Relaxed structures from a DFT study of N on Ge's site at the I3 (T2) stacking fault on (0001) in Ge (P63/mmc)

They can include metastable forms, forms that only their symmetry keeps from distorting, and reference structures, such as a clean host or a free molecule. Many lattices were held, and may come from another functional. Learned potentials proposed many of the starting structures, and made any amorphous part.

A periodic cell with the fault and a point defect at one site (191 Ge and 1 N atoms, charge +1), relaxed in r2SCAN:
192
Lattice="11.9986 -6.9274 0 0 13.8548 0 0 0 26.3789" pbc="T T T"
Ge 6.001 -3.465 0.021
Ge 9.998 -3.463 0.02
Ge 0.001 0.001 0.02
Ge 4 0 0.018
Ge 7.999 0.001 0.02
Ge 2 3.464 0.018
Ge 6 3.464 0.019
Ge 10.001 3.464 0.02
Ge 0 6.93 0.021
Ge 4 6.927 0.02
Ge 8 6.93 0.02
Ge 1.999 10.39 0.02
Ge 6.002 -3.466 2.499
Ge 9.996 -3.463 2.499
Ge 0 0 2.493
Ge 4 -0.001 2.492
Ge 7.999 0 2.493
Ge 1.999 3.465 2.492
Ge 6.001 3.465 2.492
Ge 10.002 3.464 2.499
Ge -0.001 6.931 2.499
Ge 4 6.928 2.493
Ge 8.001 6.931 2.499
Ge 1.999 10.389 2.499
Ge 10.004 -5.773 3.335
Ge 7.997 -2.304 3.335
Ge 11.996 -2.308 3.324
Ge 1.999 1.154 3.318
Ge 5.999 1.154 3.319
Ge 9.993 1.154 3.334
Ge 3.999 4.619 3.319
Ge 8.001 4.62 3.324
Ge 2.003 8.078 3.335
Ge 5.996 8.077 3.334
Ge 3.999 11.543 3.324
Ge 0.002 11.55 3.335
Ge 10.01 -5.773 5.814
Ge 7.993 -2.298 5.815
Ge 11.994 -2.307 5.798
Ge 2.002 1.156 5.79
Ge 5.996 1.156 5.79
Ge 9.987 1.154 5.814
Ge 3.999 4.614 5.79
Ge 8.003 4.62 5.799
Ge 2.006 8.071 5.815
Ge 5.993 8.072 5.814
Ge 3.999 11.541 5.799
Ge 0.006 11.556 5.815
Ge 9.995 -3.458 6.632
Ge 4 0.001 6.616
Ge 11.993 0.002 6.633
Ge 2 3.464 6.616
Ge 5.999 3.464 6.616
Ge 10.004 3.469 6.633
Ge 8.006 6.929 6.633
Ge 2.002 10.385 6.632
Ge 5.998 10.385 6.633
Ge 0.024 0.014 6.668
Ge 7.977 0.015 6.667
Ge 4.001 6.901 6.667
Ge 9.994 -3.454 9.106
Ge 3.998 -0.003 9.087
Ge 11.989 -0.001 9.107
Ge 1.996 3.464 9.087
Ge 6.002 3.465 9.087
Ge 10.003 3.472 9.106
Ge 8.009 6.926 9.106
Ge 2.006 10.382 9.106
Ge 5.993 10.383 9.107
Ge 0.036 0.021 9.166
Ge 7.961 0.022 9.166
Ge 4 6.884 9.166
Ge 10.008 -5.764 9.938
Ge 7.985 -2.305 9.938
Ge 11.996 -2.31 9.927
Ge 9.988 1.162 9.938
Ge 8 4.618 9.927
Ge 1.996 8.068 9.938
Ge 6.001 8.069 9.938
Ge 0.012 11.549 9.938
Ge 3.998 11.544 9.927
Ge 2.068 1.194 9.99
Ge 5.928 1.194 9.988
Ge 3.998 4.537 9.987
Ge 10.063 -5.757 12.383
Ge 7.955 -2.262 12.384
Ge 11.976 -2.296 12.374
Ge 9.938 1.172 12.383
Ge 8.022 4.631 12.374
Ge 2.018 8.02 12.383
Ge 5.984 8.021 12.383
Ge 4 11.52 12.374
Ge 0.046 11.592 12.383
Ge 2.266 1.308 12.487
Ge 5.735 1.308 12.485
Ge 4 4.313 12.485
Ge 8 -4.618 13.214
Ge 2.078 -1.091 13.228
Ge 5.92 -1.093 13.228
Ge 9.978 -1.142 13.218
Ge 0.095 2.345 13.228
N 4.001 2.31 13.186
Ge 7.905 2.345 13.228
Ge 2.014 5.673 13.228
Ge 5.984 5.674 13.228
Ge 10.019 5.784 13.22
Ge 0 9.237 13.214
Ge 4 9.212 13.218
Ge 4 2.309 15.361
Ge 7.999 -4.619 15.685
Ge 11.987 -4.606 15.69
Ge 5.994 -1.172 15.69
Ge 9.997 -1.154 15.692
Ge 8.01 2.322 15.69
Ge 1.983 5.776 15.69
Ge 6.016 5.776 15.69
Ge 10.001 5.774 15.693
Ge -0.001 9.236 15.685
Ge 3.999 9.234 15.691
Ge 2.005 12.683 15.69
Ge 2.021 1.166 16.408
Ge 5.98 1.166 16.409
Ge 4 4.596 16.409
Ge 8.002 -2.314 16.513
Ge 11.994 -2.306 16.529
Ge 10.004 1.154 16.513
Ge 8.005 4.621 16.529
Ge 11.997 4.613 16.514
Ge 1.997 8.086 16.513
Ge 6.002 8.086 16.513
Ge 9.995 8.082 16.513
Ge 4.001 11.539 16.529
Ge 2.036 1.175 18.901
Ge 5.962 1.175 18.901
Ge 3.999 4.575 18.901
Ge 10 -5.768 18.963
Ge 7.993 -2.31 18.963
Ge 11.993 -2.307 18.975
Ge 9.996 1.158 18.963
Ge 8.003 4.62 18.974
Ge 1.996 8.076 18.963
Ge 6.001 8.077 18.963
Ge 0.005 11.544 18.963
Ge 3.999 11.539 18.975
Ge 0.023 0.013 19.749
Ge 7.976 0.013 19.75
Ge 4 6.9 19.749
Ge 9.995 -3.46 19.795
Ge 4 0.002 19.776
Ge 11.994 0.001 19.796
Ge 2.002 3.462 19.776
Ge 5.998 3.462 19.775
Ge 10.003 3.467 19.795
Ge 8.004 6.929 19.795
Ge 2.001 10.386 19.795
Ge 5.998 10.386 19.796
Ge 0.014 0.008 22.239
Ge 7.987 0.008 22.24
Ge 4 6.912 22.24
Ge 9.997 -3.461 22.268
Ge 4.001 0.005 22.257
Ge 11.996 0.002 22.268
Ge 2.004 3.462 22.257
Ge 5.997 3.462 22.256
Ge 10.002 3.466 22.267
Ge 8.003 6.929 22.267
Ge 2.001 10.388 22.268
Ge 6 10.388 22.268
Ge 10.006 -5.774 23.088
Ge 4 -2.308 23.092
Ge 7.996 -2.302 23.089
Ge 2.002 1.156 23.092
Ge 5.997 1.156 23.092
Ge 9.991 1.154 23.089
Ge 0.001 4.617 23.092
Ge 4 4.615 23.092
Ge 7.998 4.617 23.092
Ge 2.004 8.075 23.088
Ge 5.995 8.075 23.088
Ge 0.003 11.553 23.088
Ge 10.001 -5.774 25.565
Ge 3.999 -2.31 25.568
Ge 7.998 -2.307 25.565
Ge 1.999 1.154 25.567
Ge 5.999 1.155 25.567
Ge 9.996 1.154 25.565
Ge 0 4.618 25.568
Ge 3.999 4.618 25.567
Ge 7.999 4.618 25.568
Ge 2.001 8.08 25.565
Ge 5.997 8.08 25.565
Ge 0 11.548 25.565

A periodic cell with the fault and a point defect at one site (191 Ge and 1 N atoms, charge +1), relaxed in r2SCAN:
192
Lattice="11.9986 -6.9274 0 0 13.8548 0 0 0 26.3789" pbc="T T T"
Ge 6 -3.463 0.025
Ge 10.001 -3.464 0.031
Ge 0 0 0.022
Ge 4.002 0 0.021
Ge 8 0.001 0.024
Ge 2.001 3.465 0.021
Ge 6.001 3.464 0.031
Ge 10.001 3.464 0.024
Ge 0.001 6.927 0.025
Ge 4.001 6.927 0.024
Ge 8.001 6.929 0.024
Ge 2.001 10.392 0.03
Ge 5.998 -3.461 2.5
Ge 10.005 -3.467 2.509
Ge 0 -0.001 2.495
Ge 4.002 0 2.494
Ge 7.997 0.001 2.5
Ge 2.001 3.464 2.495
Ge 5.996 3.461 2.509
Ge 10.003 3.466 2.501
Ge 0.002 6.924 2.501
Ge 4 6.924 2.5
Ge 8.003 6.928 2.501
Ge 2.001 10.397 2.508
Ge 10.006 -5.778 3.343
Ge 4.001 -2.301 3.343
Ge 8.001 -2.31 3.326
Ge 5.992 1.149 3.343
Ge 2 1.154 3.318
Ge 9.999 1.154 3.324
Ge 0.008 4.614 3.344
Ge 3.992 4.614 3.343
Ge 7.998 4.617 3.327
Ge 2 8.083 3.326
Ge 6 8.082 3.324
Ge 0 11.553 3.343
Ge 10.015 -5.779 5.826
Ge 3.996 -2.294 5.826
Ge 7.998 -2.309 5.797
Ge 5.983 1.148 5.825
Ge 1.999 1.153 5.789
Ge 9.999 1.154 5.795
Ge 0.012 4.607 5.826
Ge 3.987 4.606 5.825
Ge 8 4.618 5.798
Ge 2 8.079 5.797
Ge 5.999 8.081 5.795
Ge 0.003 11.561 5.826
Ge 5.999 -3.463 6.628
Ge 9.997 -3.463 6.631
Ge 7.999 0.001 6.628
Ge 6.002 3.465 6.631
Ge 10.001 3.464 6.628
Ge 0.001 6.926 6.628
Ge 4.001 6.926 6.628
Ge 8.001 6.928 6.628
Ge 2.001 10.388 6.63
Ge 0.035 0.019 6.688
Ge 3.966 0.02 6.685
Ge 2.001 3.424 6.686
Ge 6.009 -3.468 9.098
Ge 10.003 -3.467 9.101
Ge 8.006 -0.008 9.099
Ge 5.994 3.46 9.1
Ge 9.988 3.458 9.098
Ge 0.001 6.936 9.099
Ge 3.997 6.936 9.099
Ge 7.99 6.92 9.098
Ge 2 10.395 9.1
Ge 0.023 0.012 9.201
Ge 3.972 0.014 9.198
Ge 1.999 3.432 9.198
Ge 8.005 -2.315 9.923
Ge 11.996 -2.299 9.924
Ge 6.008 1.149 9.923
Ge 9.997 1.152 9.932
Ge 4 4.628 9.924
Ge 7.991 4.613 9.923
Ge 11.988 4.608 9.924
Ge 1.998 8.089 9.923
Ge 5.998 8.081 9.932
Ge 9.986 8.077 9.924
Ge 4.007 11.537 9.923
Ge 1.998 1.153 10.249
Ge 10.091 -5.806 12.361
Ge 8.02 -2.32 12.368
Ge 3.981 -2.216 12.361
Ge 5.91 1.122 12.361
N 2.004 1.156 12.377
Ge 10 1.155 12.382
Ge 0.072 4.555 12.362
Ge 3.927 4.556 12.361
Ge 7.979 4.606 12.368
Ge 2.001 8.105 12.368
Ge 6.001 8.082 12.382
Ge 0.018 11.64 12.361
Ge 1.999 -0.849 13.1
Ge 0.266 2.154 13.099
Ge 3.734 2.156 13.1
Ge 8.063 -4.63 13.212
Ge 6.021 -1.169 13.206
Ge 10.039 -1.203 13.212
Ge 7.935 2.297 13.213
Ge 5.958 5.723 13.213
Ge 1.999 5.798 13.206
Ge 9.975 5.759 13.206
Ge 0.022 9.297 13.212
Ge 3.978 9.294 13.212
Ge 2 -1.077 15.626
Ge 0.068 2.27 15.625
Ge 3.932 2.27 15.626
Ge 8.012 -4.621 15.682
Ge 6.011 -1.161 15.676
Ge 10.008 -1.165 15.682
Ge 7.986 2.307 15.682
Ge 2 5.785 15.677
Ge 5.991 5.762 15.682
Ge 9.988 5.766 15.677
Ge 0.004 9.249 15.682
Ge 3.995 9.249 15.682
Ge 10.025 -5.773 16.473
Ge 3.988 -2.287 16.473
Ge 8.008 -2.313 16.512
Ge 5.975 1.154 16.473
Ge 10 1.155 16.498
Ge 0.014 4.596 16.473
Ge 3.987 4.596 16.474
Ge 7.992 4.614 16.513
Ge 2.001 8.091 16.512
Ge 6 8.082 16.498
Ge 0.013 11.568 16.473
Ge 2.001 1.154 16.595
Ge 10.015 -5.767 18.94
Ge 3.986 -2.298 18.94
Ge 5.983 1.16 18.941
Ge 0.002 4.6 18.941
Ge 3.997 4.601 18.941
Ge 0.014 11.557 18.941
Ge 7.998 -2.309 18.962
Ge 2 1.154 19.029
Ge 9.999 1.154 18.953
Ge 7.999 4.618 18.963
Ge 2 8.081 18.962
Ge 5.999 8.082 18.953
Ge 5.99 -3.459 19.772
Ge 10.001 -3.464 19.785
Ge 4.008 -0.004 19.805
Ge 7.992 0.007 19.773
Ge 2.001 3.472 19.805
Ge 5.998 3.462 19.785
Ge 10.01 3.468 19.773
Ge -0.001 6.917 19.773
Ge 4.002 6.917 19.774
Ge 8.008 6.934 19.773
Ge 11.992 6.924 19.806
Ge 2 10.393 19.785
Ge 5.997 -3.462 22.255
Ge 10.002 -3.464 22.263
Ge 4.005 -0.002 22.277
Ge 7.998 0.004 22.256
Ge 2.001 3.469 22.278
Ge 5.999 3.464 22.263
Ge 10.005 3.466 22.256
Ge 0.001 6.924 22.255
Ge 4.002 6.923 22.256
Ge 8.005 6.931 22.256
Ge 11.996 6.926 22.277
Ge 2.002 10.393 22.262
Ge 9.997 -5.77 23.101
Ge 7.998 -2.308 23.09
Ge 11.996 -2.308 23.1
Ge 2.001 1.155 23.098
Ge 6.002 1.157 23.1
Ge 10 1.155 23.088
Ge 4.003 4.619 23.101
Ge 8.002 4.619 23.089
Ge 2.001 8.08 23.089
Ge 6 8.082 23.088
Ge 0.002 11.543 23.1
Ge 4 11.543 23.1
Ge 9.998 -5.771 25.574
Ge 7.999 -2.309 25.57
Ge 11.997 -2.309 25.574
Ge 2 1.154 25.572
Ge 6.001 1.156 25.574
Ge 10 1.154 25.568
Ge 4.002 4.618 25.574
Ge 8 4.618 25.57
Ge 2 8.081 25.57
Ge 6 8.082 25.568
Ge 0.001 11.543 25.573
Ge 3.999 11.543 25.573

A periodic cell with the fault and a point defect at one site (191 Ge and 1 N atoms, charge +1), relaxed in r2SCAN:
192
Lattice="11.9986 -6.9274 0 0 13.8548 0 0 0 26.3789" pbc="T T T"
Ge 5.997 -3.463 0.031
Ge 10.002 -3.464 0.031
Ge 4.004 -0.002 0.01
Ge 7.998 0.003 0.031
Ge 2.001 3.469 0.01
Ge 5.998 3.463 0.032
Ge 10.003 3.464 0.031
Ge 0 6.924 0.031
Ge 4.002 6.924 0.031
Ge 8.002 6.93 0.031
Ge 11.995 6.925 0.01
Ge 2.001 10.394 0.031
Ge 5.994 -3.461 2.509
Ge 10.006 -3.467 2.511
Ge 4.007 -0.004 2.479
Ge 7.994 0.005 2.509
Ge 2.001 3.472 2.479
Ge 5.994 3.46 2.511
Ge 10.006 3.467 2.509
Ge 0 6.921 2.509
Ge 4.001 6.92 2.509
Ge 8.006 6.932 2.509
Ge 11.993 6.924 2.479
Ge 2.001 10.398 2.511
Ge 10.013 -5.777 3.349
Ge 3.996 -2.296 3.35
Ge 8 -2.31 3.327
Ge 2 1.154 3.262
Ge 5.985 1.151 3.35
Ge 9.999 1.154 3.337
Ge 0.01 4.608 3.35
Ge 3.989 4.608 3.35
Ge 7.998 4.618 3.326
Ge 2 8.082 3.327
Ge 5.999 8.081 3.336
Ge 0.004 11.559 3.349
Ge 2 1.154 5.713
Ge 10.024 -5.773 5.836
Ge 3.988 -2.287 5.836
Ge 7.992 -2.306 5.797
Ge 5.974 1.153 5.836
Ge 9.999 1.154 5.811
Ge 0.013 4.597 5.836
Ge 3.986 4.596 5.836
Ge 8.005 4.622 5.796
Ge 2 8.074 5.797
Ge 5.999 8.081 5.811
Ge 0.013 11.567 5.836
Ge 5.993 -3.454 6.632
Ge 9.99 -3.457 6.636
Ge 7.987 0.002 6.632
Ge 6.011 3.47 6.636
Ge 10.008 3.474 6.631
Ge 0.006 6.916 6.632
Ge 3.996 6.916 6.632
Ge 8.013 6.93 6.631
Ge 2.001 10.379 6.636
Ge 0.068 0.039 6.686
Ge 3.933 0.039 6.686
Ge 2 3.386 6.686
Ge 5.96 -3.417 9.098
Ge 9.977 -3.45 9.104
Ge 7.936 0.011 9.098
Ge 6.023 3.477 9.104
Ge 10.041 3.513 9.097
Ge 0.022 6.869 9.098
Ge 3.978 6.866 9.098
Ge 8.063 6.938 9.097
Ge 2.001 10.364 9.104
Ge 0.266 0.153 9.207
Ge 3.734 0.153 9.208
Ge 2 3.157 9.208
Ge 10.089 -5.742 9.947
Ge 7.978 -2.298 9.942
Ge 3.927 -2.247 9.948
N 1.997 1.153 9.926
Ge 5.907 1.186 9.948
Ge 9.997 1.155 9.928
Ge 0.018 4.524 9.947
Ge 3.981 4.522 9.948
Ge 8.02 4.63 9.942
Ge 1.999 8.057 9.942
Ge 5.999 8.08 9.928
Ge 0.073 11.608 9.948
Ge 2.002 1.155 12.06
Ge 7.993 -2.305 12.387
Ge 11.991 -2.301 12.385
Ge 6.012 1.158 12.385
Ge 10.001 1.155 12.379
Ge 4.01 4.627 12.385
Ge 8.008 4.623 12.386
Ge 2.001 8.074 12.387
Ge 6.001 8.083 12.379
Ge 9.989 8.086 12.385
Ge -0.001 11.535 12.385
Ge 4.003 11.535 12.386
Ge 2 -1.124 13.11
Ge 0.028 2.293 13.11
Ge 3.976 2.295 13.109
Ge 7.992 -4.612 13.212
Ge 5.995 -1.153 13.209
Ge 9.99 -1.152 13.211
Ge 8.008 2.315 13.211
Ge 2 5.767 13.209
Ge 6.01 5.777 13.212
Ge 10.004 5.775 13.21
Ge 0.003 9.227 13.212
Ge 3.998 9.226 13.211
Ge 2 -1.115 15.626
Ge 0.035 2.289 15.626
Ge 3.966 2.289 15.625
Ge 8.001 -4.619 15.686
Ge 6.002 -1.156 15.682
Ge 10 -1.156 15.686
Ge 7.998 2.308 15.686
Ge 2 5.775 15.682
Ge 5.998 5.772 15.686
Ge 9.997 5.771 15.683
Ge 0 9.238 15.686
Ge 4 9.237 15.686
Ge 10.016 -5.767 16.484
Ge 3.988 -2.298 16.483
Ge 8.001 -2.309 16.512
Ge 2.002 1.155 16.519
Ge 5.985 1.16 16.484
Ge 10 1.155 16.514
Ge 0.005 4.602 16.483
Ge 3.997 4.602 16.484
Ge 7.999 4.618 16.511
Ge 2.001 8.083 16.512
Ge 6 8.082 16.514
Ge 0.014 11.557 16.484
Ge 10.007 -5.767 18.947
Ge 11.997 -2.321 18.946
Ge 5.99 1.16 18.947
Ge 4 4.607 18.947
Ge 0.009 11.549 18.947
Ge 3.989 11.55 18.946
Ge 7.997 -2.309 18.963
Ge 1.999 1.154 18.974
Ge 9.998 1.154 18.965
Ge 8 4.619 18.963
Ge 1.999 8.079 18.963
Ge 5.998 8.081 18.965
Ge 5.993 -3.46 19.782
Ge 9.998 -3.463 19.788
Ge 4.001 -0.001 19.788
Ge 7.993 0.004 19.782
Ge 2 3.465 19.788
Ge 6.001 3.464 19.788
Ge 10.006 3.467 19.782
Ge 0 6.919 19.781
Ge 4 6.92 19.782
Ge 8.006 6.931 19.782
Ge 11.997 6.926 19.789
Ge 2 10.39 19.788
Ge 5.998 -3.463 22.262
Ge 9.998 -3.462 22.264
Ge 0 0 22.266
Ge 4.002 -0.001 22.265
Ge 7.998 0.002 22.262
Ge 2.001 3.466 22.265
Ge 6.002 3.465 22.265
Ge 10.002 3.465 22.262
Ge 0 6.925 22.262
Ge 4.001 6.925 22.262
Ge 8.002 6.929 22.262
Ge 2.001 10.39 22.264
Ge 9.998 -5.771 23.095
Ge 7.997 -2.308 23.099
Ge 11.996 -2.309 23.095
Ge 2 1.154 23.092
Ge 6 1.156 23.095
Ge 9.999 1.154 23.096
Ge 4.001 4.618 23.095
Ge 8.001 4.619 23.099
Ge 2 8.079 23.099
Ge 5.999 8.082 23.096
Ge 0.001 11.544 23.095
Ge 3.999 11.543 23.095
Ge 9.996 -5.771 25.568
Ge 7.998 -2.309 25.579
Ge 11.995 -2.308 25.568
Ge 2 1.154 25.567
Ge 6.002 1.157 25.569
Ge 9.999 1.154 25.575
Ge 4.003 4.619 25.568
Ge 8 4.618 25.579
Ge 2 8.081 25.579
Ge 5.999 8.082 25.576
Ge 0.001 11.542 25.569
Ge 3.999 11.542 25.569

A periodic cell with the fault and a point defect at one site (191 Ge and 1 N atoms, charge +1), relaxed in r2SCAN:
192
Lattice="11.9986 -6.9274 0 0 13.8548 0 0 0 26.3789" pbc="T T T"
Ge 6.001 -3.464 0.02
Ge 9.999 -3.472 0.04
Ge 0.001 0 0.021
Ge 3.992 0.005 0.04
Ge 7.999 0 0.023
Ge 2.001 3.455 0.04
Ge 6 3.464 0.02
Ge 10.008 3.468 0.04
Ge 0.001 6.928 0.02
Ge 4 6.928 0.023
Ge 8.007 6.933 0.04
Ge 1.992 10.395 0.04
Ge 6.006 -3.467 2.49
Ge 10.003 -3.48 2.522
Ge 0.001 0.001 2.495
Ge 3.984 0.006 2.522
Ge 8 0 2.494
Ge 1.997 3.447 2.522
Ge 5.994 3.461 2.49
Ge 10.012 3.475 2.522
Ge 0.001 6.935 2.49
Ge 4 6.928 2.494
Ge 8.016 6.933 2.522
Ge 1.988 10.403 2.522
Ge 4.006 -2.313 3.317
Ge 8.002 -2.311 3.325
Ge 5.996 1.153 3.325
Ge 9.999 1.158 3.326
Ge 0 4.626 3.317
Ge 3.996 4.616 3.325
Ge 7.992 4.614 3.317
Ge 1.999 8.085 3.325
Ge 6.002 8.08 3.325
Ge 10.031 -5.792 3.389
Ge 1.967 1.136 3.39
Ge 0 11.583 3.389
Ge 4.006 -2.312 5.781
Ge 7.994 -2.307 5.794
Ge 10 1.15 5.795
Ge 6.004 1.158 5.794
Ge 0 4.625 5.781
Ge 4.005 4.62 5.794
Ge 7.994 4.615 5.781
Ge 1.999 8.077 5.794
Ge 5.996 8.086 5.795
Ge 10.019 -5.784 5.902
Ge 1.981 1.144 5.903
Ge 0.001 11.568 5.902
Ge 6.001 -3.463 6.625
Ge 10.005 -3.445 6.623
Ge 4.014 -0.013 6.623
Ge 8.001 0.001 6.623
Ge 1.996 3.482 6.623
Ge 6 3.464 6.625
Ge 9.983 3.46 6.623
Ge 0.001 6.929 6.625
Ge 4.001 6.928 6.622
Ge 7.987 6.915 6.623
Ge 2.019 10.387 6.623
Ge 0.001 0.001 6.951
Ge 6.02 -3.476 9.094
Ge 10.078 -3.524 9.081
Ge 3.907 -0.036 9.082
Ge 7.999 0 9.091
Ge 1.922 3.401 9.082
Ge 5.98 3.453 9.093
Ge 10.014 3.562 9.082
Ge 4 6.927 9.091
Ge 8.092 6.891 9.082
N 11.997 6.927 9.115
Ge 0 6.951 9.094
Ge 1.987 10.49 9.081
Ge 10.262 -5.925 9.822
Ge 1.734 1.001 9.82
Ge 0 11.849 9.822
Ge 8.043 -2.354 9.926
Ge 4.021 -2.322 9.937
Ge 5.937 1.138 9.926
Ge 10.014 1.215 9.926
Ge 0 4.643 9.937
Ge 3.954 4.572 9.926
Ge 7.977 4.605 9.937
Ge 1.983 8.143 9.926
Ge 6.059 8.064 9.926
Ge 10.071 -5.813 12.321
Ge 1.93 1.114 12.318
Ge 0.002 11.628 12.32
Ge 4.002 -2.309 12.384
Ge 8.013 -2.312 12.371
Ge 5.991 1.145 12.371
Ge 9.997 1.167 12.371
Ge 0.001 4.619 12.384
Ge 3.988 4.616 12.371
Ge 7.999 4.618 12.383
Ge 2.004 8.096 12.371
Ge 6.009 8.073 12.371
Ge 8.037 -4.64 13.141
Ge 3.963 2.288 13.14
Ge 0 9.28 13.141
Ge 2.003 -1.155 13.223
Ge 6.004 -1.164 13.204
Ge 10.005 -1.147 13.204
Ge 0.001 2.312 13.223
Ge 7.99 2.31 13.204
Ge 1.994 5.782 13.204
Ge 5.996 5.764 13.204
Ge 9.997 5.771 13.223
Ge 4.01 9.238 13.204
Ge 8.023 -4.632 15.643
Ge 3.976 2.295 15.643
Ge 0 9.264 15.643
Ge 2 -1.155 15.698
Ge 6.005 -1.16 15.681
Ge 10.001 -1.148 15.681
Ge 0 2.309 15.698
Ge 7.993 2.307 15.681
Ge 1.998 5.779 15.681
Ge 5.994 5.768 15.681
Ge 9.999 5.773 15.698
Ge 4.006 9.234 15.681
Ge 10.003 -5.774 16.519
Ge 4.005 -2.312 16.51
Ge 8.006 -2.321 16.494
Ge 1.998 1.153 16.519
Ge 5.987 1.156 16.494
Ge 10.007 1.166 16.495
Ge 0.001 4.624 16.51
Ge 3.995 4.607 16.494
Ge 7.995 4.616 16.51
Ge 1.993 8.093 16.494
Ge 6.013 8.083 16.495
Ge 0.001 11.549 16.519
Ge 9.997 -5.773 18.972
Ge 4.001 -2.311 18.965
Ge 7.999 -2.317 18.955
Ge 2 1.155 18.973
Ge 5.992 1.156 18.955
Ge 10.003 1.158 18.955
Ge -0.001 4.62 18.965
Ge 3.998 4.611 18.955
Ge 7.996 4.616 18.965
Ge 1.993 8.086 18.955
Ge 6.005 8.084 18.955
Ge -0.001 11.544 18.972
Ge 6.001 -3.465 19.794
Ge 10 -3.462 19.793
Ge 0 0 19.795
Ge 4.001 -0.002 19.793
Ge 7.999 0 19.774
Ge 1.999 3.465 19.793
Ge 5.998 3.463 19.794
Ge 9.997 3.464 19.793
Ge 0 6.929 19.794
Ge 4 6.927 19.774
Ge 7.998 6.925 19.793
Ge 2.002 10.391 19.793
Ge 6 -3.464 22.273
Ge 10.001 -3.463 22.269
Ge 0.001 0 22.27
Ge 4 -0.001 22.269
Ge 8 0 22.259
Ge 1.999 3.465 22.27
Ge 5.999 3.464 22.273
Ge 9.998 3.465 22.27
Ge 0.001 6.928 22.273
Ge 4 6.928 22.259
Ge 8 6.926 22.269
Ge 2.002 10.392 22.269
Ge 9.998 -5.773 23.098
Ge 3.998 -2.309 23.107
Ge 8.001 -2.308 23.099
Ge 2 1.155 23.098
Ge 5.999 1.151 23.099
Ge 9.996 1.156 23.099
Ge 0 4.616 23.107
Ge 3.997 4.619 23.099
Ge 8 4.619 23.107
Ge 2.002 8.083 23.099
Ge 5.999 8.079 23.099
Ge 0 11.545 23.098
Ge 9.999 -5.773 25.572
Ge 3.994 -2.307 25.586
Ge 8.002 -2.311 25.575
Ge 1.999 1.154 25.572
Ge 5.996 1.152 25.576
Ge 9.998 1.158 25.576
Ge -0.001 4.613 25.586
Ge 3.995 4.617 25.576
Ge 8.003 4.621 25.586
Ge 2 8.086 25.575
Ge 6.002 8.079 25.576
Ge -0.001 11.546 25.572
